Relaxed structures: Mo3Si on AlP(001)

The contact is strained to fit the semiconductor's face, in one or more orientations, and the learned potential PET-MAD chose the terminations. DFT then relaxed each cell, with the semiconductor's middle held.

A periodic cell with two interfaces (Al64Mo98P72Si35), relaxed in r2SCAN:
269
Lattice="7.7385 7.7385 0 -7.7385 7.7385 0 -1.699 2.6427 39.505" pbc="T T T"
P 0 1.935 0.684
P -3.869 5.804 0.684
P 0 5.804 0.684
P 3.869 5.804 0.684
P -3.869 9.673 0.684
P 0 9.673 0.684
P 3.869 9.673 0.684
P 0 13.542 0.684
Al -1.935 5.804 2.052
Al 1.935 5.804 2.052
Al -5.804 9.673 2.052
Al -1.935 9.673 2.052
Al 1.935 9.673 2.052
Al 5.804 9.673 2.052
Al -1.935 13.542 2.052
Al 1.935 13.542 2.052
P -1.935 3.869 3.42
P 1.935 3.869 3.42
P -5.804 7.738 3.42
P -1.935 7.738 3.42
P 1.935 7.738 3.42
P 5.804 7.738 3.42
P -1.935 11.608 3.42
P 1.935 11.608 3.42
Al 0 3.869 4.788
Al -3.869 7.738 4.788
Al 0 7.738 4.788
Al 3.869 7.738 4.788
Al -3.869 11.608 4.788
Al 0 11.608 4.788
Al 3.869 11.608 4.788
Al 0 15.477 4.788
P 0.006 1.937 6.151
P -3.868 5.796 6.166
P -0.016 5.812 6.176
P 3.865 5.814 6.169
P -3.853 9.673 6.155
P 0.039 9.667 6.155
P 3.868 9.684 6.16
P 0.01 13.532 6.159
Al 1.925 5.879 7.542
Al -5.793 9.631 7.516
Al -1.899 9.672 7.498
Al 5.808 9.72 7.518
Al -1.926 13.525 7.528
Al 1.939 13.502 7.538
Al -1.95 5.778 7.564
Al 1.954 9.695 7.563
P 1.901 3.882 8.786
P 5.841 7.772 8.815
P -5.761 7.672 8.916
P -1.939 7.753 8.885
P -1.842 11.566 8.897
P -2.009 3.865 8.993
P 1.945 7.817 9
P 1.932 11.604 8.988
Al -3.889 11.53 10.079
Al 0.022 3.851 10.223
Al 0.004 15.528 10.216
Al -3.813 7.633 10.298
Al 3.981 7.783 10.262
Al -0.071 7.902 10.301
Al 0.03 11.692 10.418
Al 3.801 11.533 10.452
P 4.259 5.7 11.283
P -4.339 9.618 11.449
P 0.111 5.889 11.458
P 0.076 1.954 11.562
P -0.128 13.74 11.799
P -3.687 5.784 11.909
P 4.24 9.531 11.907
P -0.547 9.759 11.85
Mo 3.08 11.302 13.215
Mo 0.636 11.841 13.182
Mo -1.904 12.747 13.202
Mo -1.542 2.272 13.336
Si -5.421 6.216 13.342
Mo -1.024 7.436 13.25
Mo -3.468 8.096 13.258
Mo -5.948 9.124 13.26
Si -0.657 4.687 13.374
Si 1.057 9.233 13.383
Si -3.793 10.823 13.382
Mo 3.487 5.732 13.521
Mo 1.319 6.533 13.462
Si 5.472 7.582 13.469
Mo 3.285 8.556 14.172
Mo -1.467 10.097 14.234
Mo 0.075 14.76 14.205
Mo 1.559 3.758 14.331
Mo -2.916 5.362 14.273
Mo -4.932 7.367 15.645
Si -2.206 7.734 15.592
Si 4.018 10.815 15.598
Si -0.642 12.372 15.561
Mo -0.269 5.823 15.71
Mo 0.501 8.142 15.699
Si -6.906 9.273 15.669
Mo -4.161 9.656 15.687
Mo 1.315 10.444 15.662
Mo -3.376 11.965 15.743
Mo 2.061 12.774 15.654
Mo -2.589 14.267 15.75
Mo -1.067 3.5 15.79
Si 2.426 6.206 15.802
Mo 5.916 8.888 15.759
Mo 1.646 3.855 16.825
Mo -2.987 5.421 16.801
Mo 3.249 8.528 16.792
Mo -1.428 10.062 16.76
Mo 0.107 14.68 16.775
Mo -0.275 1.934 18.124
Si -0.665 4.665 18.115
Mo 3.595 5.784 18.136
Si -5.312 6.191 18.073
Mo 1.274 6.589 18.13
Mo -1.061 7.364 18.086
Si 5.536 7.728 18.125
Mo -3.37 8.118 18.066
Mo -5.697 8.891 18.086
Si 0.901 9.287 18.083
Mo 5.142 10.453 18.11
Si -3.747 10.815 18.112
Mo 2.833 11.233 18.07
Mo 0.499 11.978 18.067
Mo -1.806 12.752 18.09
Mo 1.665 3.86 19.294
Mo -2.993 5.42 19.291
Mo 3.213 8.517 19.283
Mo -1.423 10.053 19.281
Mo 0.118 14.695 19.278
Mo -1.045 3.481 20.518
Mo -0.272 5.807 20.519
Si 2.44 6.191 20.529
Mo -4.913 7.341 20.511
Si -2.209 7.742 20.514
Mo 0.498 8.133 20.514
Mo 5.924 8.891 20.52
Si -6.847 9.276 20.519
Mo -4.142 9.664 20.511
Mo 1.285 10.443 20.511
Si 3.985 10.833 20.517
Mo -3.356 11.981 20.523
Si -0.653 12.371 20.512
Mo 2.048 12.768 20.503
Mo -2.591 14.309 20.521
Mo -2.978 5.419 21.738
Mo 3.212 8.512 21.742
Mo -1.434 10.058 21.745
Mo -6.063 11.61 21.735
Mo 0.12 14.687 21.736
Si -0.658 4.646 22.909
Si -5.307 6.178 22.94
Mo 1.287 6.585 22.934
Mo -3.358 8.12 22.946
Mo -5.677 8.884 22.916
Si 0.883 9.288 22.931
Mo -7.994 9.659 22.931
Mo 5.149 10.445 22.93
Si -3.744 10.829 22.932
Mo 2.833 11.223 22.938
Mo 0.498 11.99 22.948
Mo -4.143 13.548 22.942
Si -2.192 15.484 22.933
Mo -1.052 7.353 22.95
Mo -1.812 12.774 22.952
Mo 3.216 8.507 24.217
Mo -6.063 11.606 24.195
Mo 0.125 14.688 24.242
Mo -2.983 5.437 24.25
Mo -1.448 10.049 24.273
Mo -1.021 3.461 25.269
Mo -0.269 5.803 25.278
Mo -4.883 7.348 25.319
Mo 0.491 8.129 25.326
Si -6.8 9.257 25.328
Mo -4.151 9.666 25.342
Mo 1.284 10.455 25.324
Si 4.018 10.837 25.337
Mo -3.368 12.019 25.33
Mo -2.603 14.328 25.31
Si 2.428 6.187 25.394
Mo 5.95 8.891 25.366
Si -0.642 12.367 25.385
Mo 2.065 12.766 25.389
Si -2.216 7.748 25.453
Mo 3.268 8.47 26.724
Mo -6.101 11.61 26.732
Mo -3.023 5.453 26.755
Mo -1.473 10.046 26.806
Mo 0.151 14.679 26.757
Si -0.616 4.59 27.499
Si 0.876 9.278 27.601
Mo -7.775 9.667 27.597
Si -3.806 10.901 27.609
Mo 5.239 10.533 27.689
Mo 2.901 11.063 27.656
Mo 0.506 11.878 27.738
Mo -1.896 12.812 27.671
Si -2.129 15.433 27.719
Si -5.296 6.202 27.751
Mo 1.143 6.583 27.758
Mo -1.161 7.259 27.815
Mo -3.736 8.36 27.779
Mo -4.143 13.662 27.826
P -6.065 8.274 28.653
P 2.593 8.103 29.072
P -5.792 12.276 29.105
P -1.807 5.155 29.322
P -1.857 8.979 29.347
P -1.307 11.226 29.341
P 2.173 12.507 29.511
P -1.737 16.76 29.503
Al 0.291 8.151 30.272
Al -3.502 12.391 30.266
Al -3.873 8.543 30.503
Al -7.454 8.415 30.581
Al -3.615 4.612 30.721
Al 0.163 4.612 30.657
Al 4.15 8.465 30.81
Al 0.289 12.11 30.822
P -3.694 10.497 31.854
P 0.245 6.517 32
P -3.671 6.626 31.968
P 0.32 10.096 31.972
P -7.476 10.361 31.964
P -3.592 14.168 31.953
P 0.174 14.2 31.951
P 4.098 10.431 32.077
Al -5.598 6.515 33.339
Al -1.719 6.542 33.341
Al 2.2 6.503 33.338
Al -5.544 10.412 33.332
Al -1.707 10.351 33.262
Al -1.66 2.638 33.367
Al 2.15 10.369 33.396
Al -1.713 14.243 33.371
P -1.699 4.577 34.717
P -5.568 8.447 34.717
P -1.699 8.447 34.717
P 2.17 8.447 34.717
P -5.568 12.316 34.717
P -1.699 12.316 34.717
P 2.17 12.316 34.717
P -1.699 16.185 34.717
Al -3.634 4.577 36.085
Al 0.236 4.577 36.085
Al -7.503 8.447 36.085
Al -3.634 8.447 36.085
Al 0.236 8.447 36.085
Al 4.105 8.447 36.085
Al -3.634 12.316 36.085
Al 0.236 12.316 36.085
P -3.634 6.512 37.453
P 0.236 6.512 37.453
P -7.503 10.381 37.453
P -3.634 10.381 37.453
P 0.236 10.381 37.453
P 4.105 10.381 37.453
P -3.634 14.25 37.453
P 0.236 14.25 37.453
Al -1.699 2.643 38.821
Al -5.568 6.512 38.821
Al -1.699 6.512 38.821
Al 2.17 6.512 38.821
Al -5.568 10.381 38.821
Al -1.699 10.381 38.821
Al 2.17 10.381 38.821
Al -1.699 14.25 38.821
